Relaxed structures from a DFT study of the Σ53 (950)[001] symmetric tilt grain boundary in bcc Ta

They can include metastable forms and reference structures, such as a clean host or a free molecule. Learned potentials proposed many of the starting structures, and made any amorphous part.

One form of the boundary (Ta88), relaxed in r2SCAN:
88
Lattice="3.3048 0 0 -1.6524 17.0126 0 0 0 28.7194" pbc="T T T"
Ta 0.38 9.173 0.263
Ta 0.309 1.763 0.727
Ta 1.99 11.416 0.874
Ta 1.972 4.022 1.36
Ta 0.31 13.663 1.47
Ta 0.343 6.258 1.987
Ta -1.347 15.882 2.18
Ta 2.002 8.511 2.552
Ta 1.958 1.14 2.925
Ta 0.343 10.764 3.117
Ta 0.31 3.359 3.634
Ta 1.971 13 3.743
Ta 1.991 5.606 4.23
Ta 0.308 15.259 4.377
Ta 0.379 7.849 4.84
Ta 0.301 0.521 5.136
Ta 2.024 10.13 5.341
Ta 1.924 2.715 5.964
Ta 0.301 12.361 6.041
Ta 0.326 4.986 6.444
Ta -1.366 14.649 6.521
Ta 2.134 7.234 7.203
Ta 0.352 16.935 7.337
Ta 0.486 9.523 7.507
Ta 0.145 2.114 8.39
Ta 1.811 11.791 8.44
Ta 1.819 4.442 8.609
Ta 0.138 14.119 8.631
Ta 0.822 6.837 9.728
Ta -0.83 9.219 9.732
Ta -0.828 16.58 9.733
Ta 1.516 14.113 10.832
Ta -0.163 4.438 10.855
Ta -0.156 11.784 11.02
Ta 1.511 2.107 11.069
Ta 1.162 9.515 11.959
Ta 1.298 16.927 12.129
Ta -0.486 7.225 12.258
Ta -0.286 14.64 12.943
Ta 1.328 4.977 13.021
Ta 1.351 12.353 13.421
Ta 3.034 2.706 13.497
Ta -0.373 10.121 14.124
Ta 1.352 0.512 14.329
Ta 1.273 7.839 14.622
Ta 1.344 15.25 15.087
Ta -0.338 5.597 15.234
Ta -0.319 12.991 15.72
Ta 1.343 3.35 15.829
Ta 1.309 10.754 16.347
Ta 3 1.131 16.54
Ta -0.349 8.501 16.911
Ta -0.305 15.872 17.284
Ta 1.31 6.249 17.477
Ta 1.342 13.653 17.994
Ta -0.319 4.013 18.103
Ta -0.338 11.406 18.59
Ta 1.344 1.754 18.737
Ta 1.274 9.164 19.2
Ta 1.352 16.492 19.495
Ta -0.371 6.883 19.7
Ta -0.272 14.298 20.324
Ta 1.351 4.651 20.401
Ta 1.327 12.026 20.804
Ta 3.019 2.364 20.881
Ta -0.482 9.779 21.563
Ta 1.3 0.078 21.696
Ta 1.167 7.49 21.866
Ta 1.508 14.899 22.75
Ta -0.159 5.221 22.8
Ta 1.515 2.894 22.991
Ta -0.166 12.57 22.969
Ta 2.48 0.432 24.092
Ta 2.482 7.794 24.092
Ta 0.831 10.175 24.088
Ta 0.136 2.9 25.192
Ta 1.815 12.575 25.215
Ta 1.808 5.228 25.379
Ta 0.141 14.905 25.429
Ta 0.49 7.498 26.319
Ta 0.354 0.086 26.488
Ta 2.138 9.788 26.618
Ta 1.939 2.373 27.303
Ta 0.325 12.036 27.381
Ta 0.301 4.66 27.781
Ta -1.382 14.307 27.857
Ta 2.025 6.892 28.483
Ta 0.301 16.501 28.689

One form of the boundary (Ta84), relaxed in r2SCAN:
84
Lattice="3.3048 0 0 -1.6524 17.0126 0 0 0 27.4613" pbc="T T T"
Ta 0.614 16.835 0.008
Ta 0.693 9.518 0.267
Ta 0.653 2.079 0.543
Ta -0.967 11.789 0.62
Ta 2.288 4.265 1.396
Ta 0.632 13.975 1.442
Ta 0.645 6.535 2.074
Ta -1.03 16.221 2.172
Ta 2.312 8.859 2.536
Ta 2.29 1.441 2.871
Ta 0.661 11.138 2.973
Ta 0.65 3.656 3.625
Ta -1.002 13.356 3.67
Ta 2.313 5.875 4.322
Ta 0.637 15.571 4.424
Ta 0.659 8.154 4.759
Ta 0.623 0.791 5.123
Ta -1.008 10.477 5.221
Ta 2.284 3.037 5.853
Ta 0.635 12.748 5.899
Ta 0.686 5.224 6.675
Ta -1 14.934 6.752
Ta 2.345 7.494 7.028
Ta 2.267 0.177 7.287
Ta 0.639 9.86 7.352
Ta 0.531 2.467 8.086
Ta -1.111 12.161 8.103
Ta 2.407 4.69 9.155
Ta 0.734 14.339 9.179
Ta 0.778 6.981 9.35
Ta 2.377 9.356 9.438
Ta -0.937 16.662 9.413
Ta 1.652 2.14 10.513
Ta 0 11.825 10.513
Ta 0.928 9.356 11.587
Ta 0.937 16.662 11.613
Ta 2.527 6.981 11.675
Ta -0.734 14.339 11.846
Ta 0.897 4.69 11.871
Ta 2.773 2.467 12.94
Ta 1.111 12.161 12.923
Ta 1.038 0.177 13.739
Ta -0.639 9.86 13.673
Ta 0.96 7.494 13.998
Ta 1 14.934 14.274
Ta 2.619 5.224 14.351
Ta -0.635 12.748 15.127
Ta 1.02 3.037 15.172
Ta 1.008 10.477 15.805
Ta 2.682 0.791 15.902
Ta -0.659 8.154 16.267
Ta -0.637 15.571 16.601
Ta 0.991 5.875 16.703
Ta 2.655 3.656 17.401
Ta 1.002 13.356 17.355
Ta -0.661 11.138 18.053
Ta 1.015 1.441 18.155
Ta 0.993 8.859 18.489
Ta 1.03 16.221 18.854
Ta 2.66 6.535 18.951
Ta 1.017 4.265 19.63
Ta -0.632 13.975 19.584
Ta 0.967 11.789 20.405
Ta 2.652 2.079 20.482
Ta -0.693 9.518 20.759
Ta -0.614 16.835 21.017
Ta 1.013 7.152 21.083
Ta 2.764 4.852 21.833
Ta 1.121 14.546 21.816
Ta 0.919 2.674 22.91
Ta -0.755 12.323 22.885
Ta 2.589 0.351 23.143
Ta 0.874 10.032 23.081
Ta -0.725 7.657 23.169
Ta 1.652 5.187 24.243
Ta 0 14.873 24.243
Ta 0.715 0.351 25.344
Ta 0.725 7.657 25.318
Ta -0.874 10.032 25.406
Ta 2.386 2.674 25.577
Ta 0.755 12.323 25.602
Ta 0.541 4.852 26.654
Ta -1.121 14.546 26.67
Ta 2.291 7.152 27.404

One form of the boundary (Ta86), relaxed in r2SCAN:
86
Lattice="3.3048 0 0 -1.6524 17.0126 0 0 0 28.0304" pbc="T T T"
Ta 0.32 14.733 0.033
Ta 0.347 7.395 0.327
Ta 0.325 0 0.648
Ta 2 9.617 0.968
Ta 1.973 2.28 1.263
Ta 0.35 11.835 1.591
Ta 0.315 4.548 1.959
Ta -1.306 14.095 2.232
Ta 1.97 6.746 2.644
Ta 0.315 16.357 2.865
Ta 0.353 8.979 3.221
Ta 0.304 1.645 3.443
Ta 2.067 11.197 3.909
Ta 1.958 3.928 4.192
Ta 0.407 13.482 4.4
Ta 0.24 6.103 5.066
Ta -1.386 15.741 5.168
Ta 1.941 8.352 5.412
Ta 1.9 1.039 5.537
Ta 0.617 10.595 6.339
Ta 0.486 3.367 6.419
Ta -1.028 12.915 6.532
Ta 0 0.627 7.655
Ta 1.652 5.664 7.655
Ta 0 8.028 7.655
Ta 0 15.288 7.655
Ta 1.028 12.915 8.779
Ta 2.819 3.367 8.891
Ta -0.617 10.595 8.972
Ta 1.405 1.039 9.774
Ta 1.363 8.352 9.899
Ta 1.386 15.741 10.142
Ta -0.24 6.103 10.245
Ta -0.407 13.482 10.91
Ta 1.347 3.928 11.119
Ta 1.238 11.197 11.402
Ta 3.001 1.645 11.867
Ta -0.353 8.979 12.09
Ta -0.315 16.357 12.445
Ta 1.335 6.746 12.666
Ta 1.306 14.095 13.079
Ta -0.315 4.548 13.352
Ta -0.35 11.835 13.719
Ta 1.332 2.28 14.048
Ta 1.305 9.617 14.342
Ta 2.98 0 14.663
Ta -0.347 7.395 14.984
Ta -0.32 14.733 15.278
Ta 1.302 5.178 15.607
Ta 1.338 12.464 15.974
Ta 2.958 2.917 16.247
Ta -0.317 10.266 16.66
Ta 1.338 0.655 16.881
Ta 1.3 8.034 17.236
Ta 1.349 15.367 17.459
Ta -0.414 5.815 17.924
Ta -0.305 13.084 18.207
Ta 1.245 3.53 18.416
Ta 1.413 10.91 19.081
Ta 3.038 1.271 19.184
Ta -0.289 8.66 19.427
Ta -0.247 15.974 19.552
Ta 1.036 6.418 20.354
Ta 1.166 13.645 20.435
Ta 2.68 4.097 20.547
Ta 1.652 1.725 21.671
Ta 1.652 8.985 21.671
Ta 0 11.349 21.671
Ta 1.652 16.386 21.671
Ta 0.625 4.097 22.794
Ta -1.166 13.645 22.906
Ta 2.269 6.418 22.987
Ta 0.247 15.974 23.789
Ta 0.289 8.66 23.914
Ta 0.266 1.271 24.158
Ta 1.892 10.91 24.26
Ta 2.06 3.53 24.926
Ta 0.305 13.084 25.134
Ta 0.414 5.815 25.417
Ta -1.349 15.367 25.883
Ta 2.005 8.034 26.105
Ta 1.967 0.655 26.461
Ta 0.317 10.266 26.682
Ta 0.347 2.917 27.094
Ta 1.967 12.464 27.367
Ta 2.003 5.178 27.735

The cleaved cell (Ta84), relaxed in r2SCAN:
84
Lattice="3.3048 0 0 -1.6524 17.0126 0 0 0 40.4613" pbc="T T F"
Ta -0.642 11.405 6.94
Ta 1.013 9.238 7.405
Ta 1.014 16.591 7.784
Ta -0.638 7.009 7.971
Ta -0.639 14.387 8.206
Ta 1.017 4.796 8.49
Ta 1.01 12.109 8.934
Ta 2.67 2.549 9.092
Ta -0.641 9.87 9.576
Ta 1.016 0.2 9.778
Ta 1.015 7.603 10.152
Ta 1.014 14.98 10.423
Ta 2.669 5.312 10.68
Ta -0.644 12.758 11.194
Ta 1.013 3.073 11.295
Ta 1.006 10.51 11.849
Ta 2.669 0.82 12.023
Ta -0.639 8.255 12.375
Ta -0.631 15.594 12.727
Ta 1.018 5.945 12.916
Ta 1.008 13.358 13.434
Ta 2.663 3.657 13.548
Ta -0.658 11.161 14.131
Ta 1.014 1.439 14.274
Ta 0.999 8.907 14.605
Ta 1.03 16.208 14.959
Ta -0.633 6.561 15.108
Ta -0.627 13.959 15.698
Ta 1.027 4.264 15.769
Ta 0.968 11.787 16.509
Ta 2.652 2.067 16.607
Ta -0.689 9.538 16.883
Ta -0.617 16.816 17.128
Ta 1.022 7.169 17.215
Ta 1.121 14.536 17.94
Ta 2.772 4.851 17.958
Ta 0.914 2.657 19.026
Ta -0.751 12.325 19.002
Ta 0.88 10.042 19.217
Ta 2.583 0.329 19.261
Ta -0.714 7.67 19.295
Ta 1.65 5.192 20.343
Ta 0.007 14.855 20.381
Ta 0.73 7.665 21.44
Ta 0.711 0.33 21.457
Ta -0.869 10.039 21.539
Ta 2.382 2.66 21.682
Ta 0.762 12.319 21.756
Ta 0.536 4.855 22.74
Ta -1.113 14.524 22.82
Ta 2.291 7.173 23.518
Ta 0.614 16.806 23.583
Ta 0.697 9.539 23.867
Ta 0.65 2.06 24.098
Ta -0.963 11.776 24.262
Ta 2.277 4.268 24.913
Ta 0.631 13.941 25.061
Ta 0.637 6.569 25.626
Ta -1.03 16.187 25.754
Ta 2.311 8.904 26.146
Ta 2.291 1.439 26.415
Ta 0.665 11.142 26.648
Ta 0.642 3.68 27.129
Ta -1.003 13.335 27.344
Ta 2.291 5.956 27.82
Ta 0.633 15.576 28.011
Ta 0.644 8.243 28.365
Ta 0.637 0.817 28.64
Ta -1 10.504 28.946
Ta 2.294 3.082 29.325
Ta 0.648 12.723 29.623
Ta 0.64 5.336 30.053
Ta -1.012 14.935 30.263
Ta 2.295 7.588 30.642
Ta 2.291 0.191 30.883
Ta 0.645 9.865 31.209
Ta 0.64 2.448 31.556
Ta -1.007 12.161 31.864
Ta 2.294 4.758 32.254
Ta 0.642 14.355 32.466
Ta 0.643 7.011 32.831
Ta -1.011 16.563 33.049
Ta 2.297 9.198 33.206
Ta 2.292 1.706 33.521

The cleaved cell (Ta84), relaxed in r2SCAN:
84
Lattice="3.3048 0 0 -1.6524 17.0126 0 0 0 40.4613" pbc="T T F"
Ta 1.008 16.41 6.429
Ta -0.646 14.301 6.951
Ta 1.002 12.132 7.624
Ta 2.662 2.393 7.893
Ta -0.649 9.972 8.198
Ta 1.009 0.207 8.422
Ta 1.006 7.76 8.688
Ta 1.008 15.013 9.133
Ta 2.662 5.485 9.21
Ta -0.652 12.779 9.807
Ta 1.008 3.174 9.874
Ta 0.998 10.549 10.416
Ta 2.662 0.924 10.604
Ta -0.646 8.279 10.883
Ta 1.01 6.023 11.413
Ta -0.637 15.672 11.378
Ta 0.999 13.405 12.048
Ta 2.657 3.752 12.102
Ta -0.664 11.199 12.706
Ta 1.004 1.523 12.891
Ta 0.995 8.936 13.137
Ta -0.637 6.606 13.633
Ta 1.02 16.288 13.58
Ta 1.024 4.322 14.327
Ta -0.634 14.025 14.3
Ta 0.964 11.837 15.083
Ta 2.642 2.127 15.216
Ta -0.694 9.578 15.435
Ta 1.017 7.211 15.741
Ta -0.627 16.875 15.739
Ta 2.783 4.9 16.523
Ta 1.117 14.58 16.542
Ta -0.754 12.359 17.575
Ta 0.895 2.715 17.657
Ta -0.729 7.704 17.826
Ta 0.874 10.079 17.768
Ta 2.57 0.374 17.867
Ta 1.702 5.221 18.928
Ta 0.005 14.881 18.98
Ta 0.719 7.687 19.979
Ta 0.699 0.336 20.062
Ta -0.872 10.054 20.091
Ta 2.37 2.655 20.3
Ta 0.758 12.331 20.332
Ta 0.547 4.859 21.297
Ta -1.123 14.535 21.409
Ta 2.294 7.178 22.049
Ta 0.608 16.809 22.197
Ta 0.699 9.544 22.414
Ta 0.646 2.063 22.702
Ta -0.959 11.788 22.827
Ta 2.283 4.268 23.48
Ta 0.629 13.953 23.657
Ta 0.643 6.575 24.15
Ta -1.032 16.186 24.378
Ta 2.316 8.916 24.694
Ta 2.291 1.424 25.021
Ta 0.668 11.151 25.207
Ta 0.645 3.66 25.681
Ta -1.002 13.333 25.937
Ta 2.294 5.974 26.334
Ta 0.634 15.566 26.634
Ta 0.647 8.287 26.919
Ta 0.639 0.798 27.288
Ta -0.998 10.521 27.515
Ta 2.297 3.073 27.894
Ta 0.648 12.747 28.223
Ta 0.643 5.355 28.54
Ta -1.012 14.981 28.918
Ta 2.297 7.636 29.119
Ta 2.293 0.187 29.546
Ta 0.647 9.904 29.823
Ta 0.644 2.458 30.127
Ta -1.006 12.152 30.487
Ta 2.297 4.714 30.751
Ta 0.643 14.427 31.152
Ta 0.646 6.983 31.362
Ta -1.008 16.681 31.735
Ta 2.299 9.206 32.036
Ta 2.296 1.885 32.304
Ta 0.647 11.412 32.491
Ta 0.646 4.072 32.907
Ta 2.298 6.281 33.543
Ta 0.646 8.397 34.033
